Relaxed structures: Fd-3m LaRh2(110) on Fm-3m Li2S(110)

1 cell of LaRh2(110) on 2 of Li2S(110), with [1-10] along [001]; the film is strained by +4.9% and +4.9% in the plane and −4.6% along its normal. The learned potential PET-MAD placed the film on the substrate, for up to three pairs of terminations. DFT then relaxed up to 6 Å on each side of the interface, with the rest of the substrate held and the rest of the film rigid, and the same atoms of each slab alone.

The interface (10 La, 36 Li, 20 Rh and 18 S atoms), relaxed in r2SCAN+rVV10:
84
Lattice="0 5.6598 0 -8.0042 0 0 0 0 43.2" pbc="T T F"
S -8 0 7.03
S -3.998 0 7.03
Li -6.001 1.264 7.1
Li -1.999 1.264 7.1
Li -6.001 4.395 7.094
Li -1.998 4.395 7.094
Li -4.002 1.399 9.002
Li 0 1.399 9.002
S -6.002 2.831 8.96
S -2 2.831 8.96
Li -4.002 4.262 9.003
Li 0 4.262 9.003
S -8.003 0 11.008
S -4.001 0 11.008
Li -6.003 1.413 10.99
Li -2.001 1.413 10.99
Li -6.001 4.248 10.99
Li -1.999 4.248 10.99
Li -4.002 1.415 12.982
Li 0 1.415 12.982
S -6.003 2.83 12.982
S -2.001 2.83 12.982
Li -4.002 4.245 12.982
Li 0 4.245 12.982
S -4.002 0 14.983
S 0 0 14.983
Li -6.003 1.415 14.983
Li -2.001 1.415 14.983
Li -6.003 4.245 14.983
Li -2.001 4.245 14.983
Li -4.002 1.415 16.983
Li 0 1.415 16.983
S -6.003 2.83 16.983
S -2.001 2.83 16.983
Li -4.002 4.245 16.983
Li 0 4.245 16.983
S -7.992 0.002 18.983
S -4.013 0 18.984
Li -6 1.425 18.994
Li -2.006 1.4 18.96
Li -6.004 4.238 18.994
Li -1.995 4.26 18.959
S -1.998 2.829 20.89
Li -7.977 1.436 20.955
Li -4.062 1.413 20.996
Li -7.947 4.248 20.986
Li -4.02 4.222 20.954
S -6.003 2.835 21.073
Li -2.069 1.418 22.76
Li -1.917 4.242 22.759
S -0.093 0.04 22.974
S -3.89 5.616 22.966
Li -5.881 4.269 23.243
Li -6.167 1.486 23.298
Rh -4.019 1.472 24.773
Rh -7.979 4.162 24.774
La -0.837 1.4 25.717
La -3.208 4.228 25.69
Rh -6.005 2.812 26.062
Rh -6.008 5.643 26.102
Rh -3.961 1.332 27.281
Rh -0.048 4.282 27.279
La -6.987 1.395 28.54
Rh -2.002 2.802 28.467
La -5.011 4.211 28.543
Rh -2 5.632 28.49
Rh -3.997 1.38 29.817
Rh -8.002 4.214 29.816
La -1.055 1.384 31.105
Rh -5.995 2.8 31.106
La -2.941 4.211 31.108
Rh -6 5.629 31.104
Rh -3.954 1.355 32.438
Rh -0.04 4.187 32.439
La -6.94 1.304 33.536
La -5.056 4.135 33.535
Rh -1.967 0.026 33.716
Rh -2.034 2.862 33.716
Rh -3.926 1.392 35.061
Rh -0.069 4.214 35.061
Rh -6.122 0.129 35.908
Rh -5.885 2.955 35.907
La -0.784 1.852 36.166
La -3.284 4.706 36.208

The strained slab of Fd-3m LaRh2(110) alone (10 La and 20 Rh atoms), relaxed in r2SCAN+rVV10:
30
Lattice="0 5.6598 0 -8.0042 0 0 0 0 25.6" pbc="T T F"
Rh -3.926 1.032 7.101
Rh -0.107 3.837 7.107
La -0.845 1.557 7.88
La -3.164 4.386 7.888
Rh -6.011 2.819 8.446
Rh -5.982 5.651 8.457
Rh -3.946 1.538 9.583
Rh -0.038 4.363 9.586
Rh -1.982 0.043 10.784
La -7.009 1.47 10.795
Rh -2.019 2.88 10.789
La -4.989 4.298 10.8
Rh -3.998 1.404 12.108
Rh -8.003 4.238 12.107
La -1.056 1.408 13.396
Rh -5.997 2.825 13.397
La -2.942 4.235 13.399
Rh -6.001 5.653 13.396
Rh -3.955 1.38 14.729
Rh -0.041 4.211 14.73
La -6.942 1.329 15.828
La -5.057 4.159 15.827
Rh -1.968 0.05 16.007
Rh -2.036 2.886 16.008
Rh -3.928 1.416 17.352
Rh -0.07 4.238 17.352
Rh -6.124 0.153 18.199
Rh -5.887 2.98 18.199
La -0.785 1.876 18.458
La -3.285 4.73 18.5

The interface (10 La, 36 Li, 20 Rh and 18 S atoms), relaxed in r2SCAN+rVV10:
84
Lattice="0 5.6598 0 -8.0042 0 0 0 0 43.2" pbc="T T F"
S -8 0 6.523
S -3.998 0 6.523
Li -6.001 1.264 6.593
Li -1.999 1.264 6.593
Li -6.001 4.395 6.587
Li -1.998 4.395 6.587
Li -4.002 1.399 8.494
Li 0 1.399 8.494
S -6.002 2.831 8.452
S -2 2.831 8.452
Li -4.002 4.262 8.495
Li 0 4.262 8.495
S -8.003 0 10.5
S -4.001 0 10.5
Li -6.003 1.413 10.483
Li -2.001 1.413 10.483
Li -6.001 4.248 10.482
Li -1.999 4.248 10.482
Li -4.002 1.415 12.474
Li 0 1.415 12.474
S -6.003 2.83 12.474
S -2.001 2.83 12.474
Li -4.002 4.245 12.474
Li 0 4.245 12.474
S -4.002 0 14.475
S 0 0 14.475
Li -6.003 1.415 14.475
Li -2.001 1.415 14.475
Li -6.003 4.245 14.475
Li -2.001 4.245 14.475
Li -4.002 1.415 16.476
Li 0 1.415 16.476
S -6.003 2.83 16.476
S -2.001 2.83 16.476
Li -4.002 4.245 16.476
Li 0 4.245 16.476
S -8.001 0.005 18.475
S -3.98 0.011 18.484
Li -5.989 1.417 18.464
Li -1.994 1.426 18.497
Li -1.991 4.235 18.481
Li -5.983 4.274 18.463
S -5.967 2.869 20.403
Li -0.021 1.431 20.466
Li -3.956 1.468 20.479
Li -0.064 4.224 20.473
Li -3.844 4.309 20.511
S -1.985 2.827 20.552
Li -5.898 4.444 22.088
Li -6.045 1.474 22.292
S -7.907 5.621 22.428
S -4.056 0.15 22.532
Li -1.962 1.457 22.666
Li -2.163 4.393 23.217
Rh -7.816 1.458 24.258
La -7.193 4.159 25.091
La -4.698 1.235 25.323
Rh -1.747 2.807 25.608
Rh -1.789 5.657 25.664
Rh -3.845 4.189 26.571
Rh -7.738 1.354 26.745
Rh -5.76 2.789 27.892
Rh -5.782 5.616 27.897
La -2.76 1.396 28.026
La -0.786 4.226 28.037
Rh -7.737 1.43 29.247
Rh -3.815 4.22 29.207
La -4.811 1.405 30.516
Rh -1.748 2.822 30.517
La -6.698 4.232 30.52
Rh -1.752 5.65 30.516
Rh -7.728 1.406 31.774
Rh -3.774 4.229 31.86
La -2.751 1.399 33.046
La -0.746 4.231 33.075
Rh -5.82 2.866 33.159
Rh -5.821 5.609 33.161
Rh -7.812 1.392 34.303
Rh -3.807 4.234 34.45
Rh -1.819 2.805 35.446
Rh -1.821 0.018 35.455
La -5.016 1.434 35.579
La -7.529 4.255 36.306
Rh -7.784 1.462 36.792

The strained slab of Fd-3m LaRh2(110) alone (10 La and 20 Rh atoms), relaxed in r2SCAN+rVV10:
30
Lattice="0 5.6598 0 -8.0042 0 0 0 0 25.6" pbc="T T F"
Rh -7.633 1.091 6.504
La -7.328 4.302 7.116
La -4.857 1.369 7.752
Rh -1.695 2.818 7.913
Rh -1.721 0.026 7.962
Rh -3.748 4.241 8.903
Rh -7.664 1.461 9.017
Rh -5.705 2.852 10.202
Rh -5.704 5.631 10.181
La -2.672 1.432 10.284
La -0.662 4.24 10.273
Rh -7.679 1.358 11.531
Rh -3.72 4.256 11.514
Rh -1.672 0.001 12.807
La -4.731 1.415 12.808
Rh -1.667 2.832 12.809
La -6.617 4.242 12.811
Rh -7.647 1.416 14.066
Rh -3.693 4.239 14.151
La -2.67 1.409 15.337
Rh -5.739 2.876 15.45
La -0.665 4.24 15.367
Rh -5.74 5.619 15.452
Rh -7.731 1.402 16.594
Rh -3.726 4.244 16.741
Rh -1.74 0.027 17.746
Rh -1.738 2.815 17.737
La -4.935 1.444 17.87
La -7.448 4.265 18.597
Rh -7.703 1.472 19.083

The interface (10 La, 36 Li, 20 Rh and 18 S atoms), relaxed in r2SCAN+rVV10:
84
Lattice="0 5.6598 0 -8.0042 0 0 0 0 43.2" pbc="T T F"
S -8 0 6.936
S -3.998 0 6.936
Li -6.001 1.264 7.006
Li -1.999 1.264 7.006
Li -6.001 4.395 7
Li -1.998 4.395 7
Li -4.002 1.399 8.907
Li 0 1.399 8.907
S -6.002 2.831 8.865
S -2 2.831 8.865
Li -4.002 4.262 8.908
Li 0 4.262 8.908
S -8.003 0 10.913
S -4.001 0 10.913
Li -6.003 1.413 10.896
Li -2.001 1.413 10.896
Li -6.001 4.248 10.895
Li -1.999 4.248 10.895
Li -4.002 1.415 12.887
Li 0 1.415 12.887
S -6.003 2.83 12.887
S -2.001 2.83 12.887
Li -4.002 4.245 12.887
Li 0 4.245 12.887
S -4.002 0 14.888
S 0 0 14.888
Li -6.003 1.415 14.888
Li -2.001 1.415 14.888
Li -6.003 4.245 14.888
Li -2.001 4.245 14.888
Li -4.002 1.415 16.889
Li 0 1.415 16.889
S -6.003 2.83 16.889
S -2.001 2.83 16.889
Li -4.002 4.245 16.889
Li 0 4.245 16.889
S -0.024 0.005 18.848
S -3.995 0.002 18.919
Li -6.011 1.426 18.881
Li -2.018 1.432 18.869
Li -2.03 4.207 18.883
Li -6 4.264 18.894
Li -7.925 1.476 20.843
Li -0.033 4.214 20.768
Li -4.198 1.454 20.943
S -2.023 2.762 20.903
S -6.048 2.865 20.882
Li -4.033 4.154 20.936
Li -2.1 0.358 21.616
S -0.118 0.011 22.651
Li -6.254 4.274 22.848
S -4.054 5.61 22.821
Li -6.107 1.247 23.296
Li -0.933 3.596 23.38
La -2.047 0.835 24.968
La -4.25 3.792 25.216
Rh -7.319 5.35 25.228
Rh -7.157 2.53 25.313
Rh -1.398 3.726 26.112
Rh -5.216 0.902 26.275
Rh -3.255 2.293 27.565
Rh -3.265 5.151 27.558
La -0.213 0.872 27.676
La -6.359 3.724 27.658
Rh -5.233 0.887 28.826
Rh -1.266 3.719 28.789
La -2.325 0.893 30.138
Rh -7.266 2.309 30.139
La -4.212 3.72 30.141
Rh -7.271 5.138 30.138
Rh -5.27 0.893 31.422
Rh -1.265 3.719 31.423
La -0.272 0.894 32.755
Rh -3.264 2.307 32.786
La -6.274 3.725 32.752
Rh -3.264 5.141 32.786
Rh -5.179 0.889 33.992
Rh -1.357 3.727 34.001
Rh -7.268 2.309 35.193
Rh -7.267 5.134 35.192
La -2.097 0.898 35.684
La -4.444 3.723 35.678
Rh -5.249 0.911 36.427
Rh -1.268 3.719 36.435

The strained slab of Fd-3m LaRh2(110) alone (10 La and 20 Rh atoms), relaxed in r2SCAN+rVV10:
30
Lattice="0 5.6598 0 -8.0042 0 0 0 0 25.6" pbc="T T F"
La -2.088 1.41 7.116
La -4.576 4.242 7.104
Rh -7.218 2.526 7.41
Rh -7.428 5.353 7.413
Rh -5.218 0.966 8.253
Rh -1.424 3.792 8.256
Rh -3.332 2.379 9.568
Rh -3.305 5.215 9.563
La -0.263 0.886 9.748
La -6.376 3.715 9.75
Rh -5.283 0.939 10.872
Rh -1.362 3.773 10.874
La -2.379 0.927 12.201
Rh -7.319 2.343 12.202
La -4.265 3.754 12.204
Rh -7.324 5.172 12.201
Rh -5.324 0.927 13.485
Rh -1.319 3.752 13.486
La -0.325 0.928 14.818
Rh -3.317 2.341 14.849
La -6.328 3.759 14.815
Rh -3.318 5.175 14.849
Rh -5.232 0.922 16.055
Rh -1.41 3.76 16.064
Rh -7.321 2.343 17.256
Rh -7.32 5.168 17.255
La -2.15 0.932 17.747
La -4.498 3.757 17.741
Rh -5.302 0.945 18.49
Rh -1.321 3.753 18.498
